Relaxed surfaces of SrTiPd2Bi2 (I-42d)

Miller indices refer to the conventional cell with roughly a = 6.7 Å, c = 13.3 Å. A slab's termination, or an adsorbate's site, needn't be the most stable one. Unless it was free, the lattice is the bulk crystal's, which may come from another functional.

A (001) slab (8 Bi, 8 Pd, 4 Sr and 4 Ti atoms), relaxed in r2SCAN with the first 12 atoms held:
24
Lattice="6.6125 0 0 0 6.6125 0 0 0 27.1177" pbc="T T F"
Bi 3.306 3.306 11.032
Bi 0 0 11.142
Sr 3.306 0 11.087
Ti 0 3.306 11.087
Pd 4.959 1.969 12.753
Pd 1.653 4.643 12.753
Sr 0 0 14.419
Bi 3.306 0 14.364
Ti 3.306 3.306 14.419
Bi 0 3.306 14.474
Pd 1.969 1.653 16.086
Pd 4.643 4.959 16.086
Sr 3.306 3.306 7.445
Bi 3.306 0 7.749
Bi 0 3.306 7.687
Ti 0 0 8.175
Pd 1.389 1.733 9.501
Pd 5.224 4.879 9.501
Ti 3.306 0 17.452
Bi 0 0 17.777
Bi 3.306 3.306 17.923
Sr 0 3.306 18.039
Pd 4.5 1.109 19.131
Pd 2.112 5.503 19.131

A (100) slab (32 Bi, 32 Pd, 16 Sr and 16 Ti atoms), relaxed in r2SCAN:
96
Lattice="13.225 0 0 0 13.3288 0 0 0 28.625" pbc="T T F"
Pd 12.223 7.969 8.181
Pd 4.308 8.692 8.181
Sr 6.472 0.03 9.022
Sr 10.059 3.302 9.022
Sr 13.106 0.143 9.056
Sr 3.425 3.189 9.056
Bi 9.81 0.078 9.349
Bi 6.721 3.255 9.349
Bi 3.039 6.562 9.256
Bi 10.172 6.563 9.257
Bi 0.267 10.099 9.256
Bi 6.359 10.098 9.257
Bi 0.171 3.518 9.396
Bi 3.136 13.143 9.396
Pd 7.554 5.787 9.808
Ti 0.145 6.492 9.802
Ti 3.161 10.17 9.802
Pd 8.977 10.874 9.808
Ti 5.799 7.333 9.964
Ti 10.732 9.328 9.964
Pd 8.266 8.331 10.675
Pd 5.147 4.89 11.038
Pd 1.653 8.331 10.986
Pd 11.384 11.771 11.038
Pd 1.653 1.666 11.195
Pd 8.266 1.666 11.188
Pd 11.825 4.887 11.188
Pd 4.706 11.774 11.188
Ti 9.924 0.052 12.548
Ti 6.607 3.28 12.548
Ti 3.29 0.063 12.639
Ti 0.016 3.269 12.639
Bi 3.27 3.339 12.578
Bi 9.862 3.359 12.561
Sr 9.86 6.67 12.648
Sr 6.671 9.992 12.648
Bi 0.036 13.322 12.578
Bi 6.669 13.302 12.561
Sr 3.266 6.61 12.738
Bi 6.521 6.725 12.728
Bi 10.01 9.936 12.728
Sr 0.04 10.051 12.738
Bi 13.158 6.709 12.816
Bi 3.373 9.952 12.816
Pd 4.969 1.665 13.923
Pd 11.563 1.667 13.923
Pd 1.341 4.974 14.341
Pd 7.954 5.023 14.284
Pd 8.577 11.638 14.284
Pd 1.965 11.687 14.341
Pd 4.95 8.33 14.702
Pd 11.581 8.331 14.702
Bi 9.986 0.044 15.809
Bi 6.545 3.288 15.809
Bi 3.398 0.061 15.897
Bi 13.133 3.271 15.897
Sr 9.879 3.387 15.887
Sr 6.653 13.274 15.887
Sr 0.058 0.005 15.977
Sr 3.248 3.327 15.977
Ti 6.628 6.727 15.986
Bi 9.883 6.658 16.047
Ti 9.903 9.934 15.986
Bi 6.649 10.003 16.047
Bi 3.25 6.637 16.064
Ti 13.219 6.717 16.077
Ti 3.312 9.945 16.077
Bi 0.057 10.024 16.064
Pd 5.212 5.11 17.437
Pd 1.653 8.331 17.437
Pd 8.266 8.331 17.429
Pd 11.319 11.551 17.437
Pd 8.266 1.666 17.639
Pd 11.76 5.106 17.587
Pd 4.772 11.555 17.587
Pd 1.653 1.666 17.95
Ti 4.12 0.669 18.661
Ti 12.412 2.664 18.661
Ti 6.758 3.505 18.823
Pd 0.942 4.209 18.817
Pd 2.364 12.452 18.817
Ti 9.773 13.156 18.823
Bi 6.783 6.479 19.229
Bi 9.748 10.182 19.229
Bi 0.108 6.742 19.276
Bi 3.198 9.919 19.276
Bi 3.56 3.434 19.368
Bi 9.652 3.435 19.369
Bi 6.879 13.226 19.369
Bi 12.972 13.227 19.368
Sr 3.446 6.695 19.603
Sr 10.038 6.808 19.569
Sr 6.494 9.853 19.569
Sr 13.085 9.967 19.603
Pd 10.92 1.305 20.444
Pd 5.611 2.028 20.444

A (101) slab (16 Bi, 16 Pd, 8 Sr and 8 Ti atoms), relaxed in r2SCAN with the first 14 atoms held:
48
Lattice="6.6125 0 0 0 14.8789 0 0 0 27.2472" pbc="T T F"
Pd 1.653 6.868 11.86
Pd 4.959 14.308 11.86
Sr 3.306 4.501 12.883
Bi 0 4.55 12.908
Sr 0 11.94 12.883
Bi 3.306 11.989 12.908
Pd 1.337 2.274 13.624
Pd 4.643 9.713 13.624
Bi 3.306 7.437 14.34
Bi 0 14.876 14.34
Sr 3.306 0.046 14.364
Sr 0 7.486 14.364
Pd 4.959 5.118 15.388
Pd 1.653 12.558 15.388
Sr 6.598 10.212 8.223
Bi 3.275 9.822 8.394
Sr 4.587 1.028 8.466
Bi 0.369 3.45 8.655
Pd 4.045 12.424 9.152
Pd 1.28 0.909 9.534
Pd 4.872 7.829 9.63
Bi 3.258 5.664 9.709
Bi 6.61 13.368 9.654
Ti 6.46 5.794 10.264
Pd 1.968 11.05 10.558
Ti 2.7 13.643 10.62
Pd 5.108 3.525 10.709
Bi 3.18 1.597 11.407
Ti 3.265 8.884 11.358
Bi 6.595 8.992 11.363
Ti 6.537 1.526 11.515
Ti 3.231 10.46 15.732
Bi 6.486 10.389 15.84
Bi 3.289 2.995 15.884
Ti 6.571 3.103 15.889
Pd 1.802 8.462 16.538
Ti 6.007 13.222 16.628
Pd 5.274 0.936 16.689
Ti 3.154 6.193 16.983
Bi 6.565 6.322 17.538
Pd 1.566 4.157 17.617
Bi 3.303 13.498 17.593
Pd 4.587 11.078 17.713
Pd 0.738 14.441 18.095
Bi 3.675 8.537 18.593
Sr 1.281 10.959 18.781
Bi 6.582 2.164 18.853
Sr 3.291 1.774 19.024

A (105) slab (40 Bi, 40 Pd, 20 Sr and 20 Ti atoms), relaxed in r2SCAN with the first 46 atoms held:
120
Lattice="13.225 0 0 -3.3062 17.824 0 0 0 27.7621" pbc="T T F"
Ti 0 9.296 11.718
Ti 6.612 9.296 11.718
Bi 3.306 9.317 11.769
Bi 9.919 9.317 11.769
Pd 1.653 3.78 12.145
Pd 8.266 3.78 12.145
Sr 3.306 16.675 12.336
Sr 9.919 16.675 12.336
Bi 0 16.695 12.387
Bi 6.612 16.695 12.387
Pd -1.337 11.452 12.645
Pd 5.275 11.452 12.645
Bi 0 6.209 12.903
Bi 6.612 6.209 12.903
Sr 3.306 6.23 12.954
Sr 9.919 6.23 12.954
Pd 4.959 1.3 13.145
Pd 11.572 1.3 13.145
Bi 3.306 13.588 13.521
Bi 9.919 13.588 13.521
Ti 0 13.608 13.572
Ti 6.612 13.608 13.572
Pd 1.337 8.386 13.881
Pd 7.949 8.386 13.881
Ti 0 3.163 14.19
Bi 3.306 3.184 14.241
Ti 6.612 3.163 14.19
Bi 9.919 3.184 14.241
Pd -1.653 15.471 14.617
Pd 4.959 15.471 14.617
Sr 3.306 10.542 14.808
Sr 9.919 10.542 14.808
Bi 0 10.562 14.859
Bi 6.612 10.562 14.859
Pd 5.275 5.319 15.117
Pd 11.888 5.319 15.117
Bi 0 0.076 15.375
Sr 3.306 0.097 15.426
Bi 6.612 0.076 15.375
Sr 9.919 0.097 15.426
Pd 1.653 12.991 15.617
Pd 8.266 12.991 15.617
Ti 0 7.476 16.044
Bi 3.306 7.455 15.993
Ti 6.612 7.476 16.044
Bi 9.919 7.455 15.993
Bi 3.227 0.31 7.56
Bi 9.857 0.466 7.756
Sr 6.549 0.604 7.812
Sr -0.063 0.587 7.869
Pd 8.158 7.126 8.437
Bi -0.22 8.213 8.362
Bi 5.738 8.502 8.353
Ti 10.203 8.102 9.073
Pd 4.191 2.369 9.203
Pd 10.884 2.653 9.22
Ti 3.113 7.738 9.224
Bi 3.16 15.412 9.151
Bi 9.738 15.362 9.159
Sr -0.072 5.005 9.531
Ti 7.133 16.149 9.533
Ti 0.527 16.162 9.506
Sr 6.447 4.934 9.583
Bi 9.787 5.187 9.721
Pd 8.062 9.592 9.678
Bi 3.167 4.956 9.839
Pd 1.532 9.736 9.767
Sr 3.38 12.216 9.999
Sr 9.967 12.178 9.993
Pd 2.091 0.163 10.217
Pd 8.578 0.05 10.259
Pd -1.114 14.702 10.319
Bi 6.676 12.122 10.35
Bi 0.054 12.159 10.365
Pd 5.487 14.686 10.363
Pd 11.758 7.406 10.826
Pd 5.103 7.396 10.851
Bi 6.564 1.93 10.987
Bi -0.053 1.963 10.989
Ti 9.91 1.957 11.262
Ti 3.301 2.01 11.362
Pd 1.371 14.371 11.547
Pd 7.984 14.349 11.551
Pd 1.374 2.405 16.213
Pd 7.983 2.417 16.214
Ti 3.298 14.767 16.404
Ti 9.911 14.813 16.497
Bi -0.056 14.805 16.772
Bi 6.567 14.844 16.776
Pd -1.467 9.365 16.936
Pd 5.103 9.375 16.911
Pd 5.496 2.082 17.412
Pd 12.105 2.075 17.436
Bi 0.055 4.613 17.394
Bi 6.677 4.649 17.413
Pd 2.074 16.614 17.542
Pd 8.588 16.722 17.504
Sr 3.383 4.563 17.767
Sr 9.967 4.585 17.765
Bi 3.166 11.814 17.923
Pd 1.532 7.039 17.997
Bi 9.786 11.581 18.042
Pd 8.061 7.175 18.084
Ti 0.534 0.611 18.233
Sr -0.073 11.764 18.23
Sr 6.447 11.839 18.18
Ti 7.128 0.618 18.25
Ti 3.115 9.034 18.539
Pd -2.348 14.118 18.542
Bi 3.148 1.379 18.605
Bi 9.751 1.387 18.609
Pd 4.2 14.394 18.556
Ti 10.202 8.667 18.687
Pd 8.156 9.643 19.322
Bi 5.737 8.267 19.41
Bi -0.224 8.556 19.402
Sr -0.063 16.16 19.902
Sr 6.548 16.19 19.941
Bi 9.856 16.302 20.016
Bi 3.226 16.46 20.189
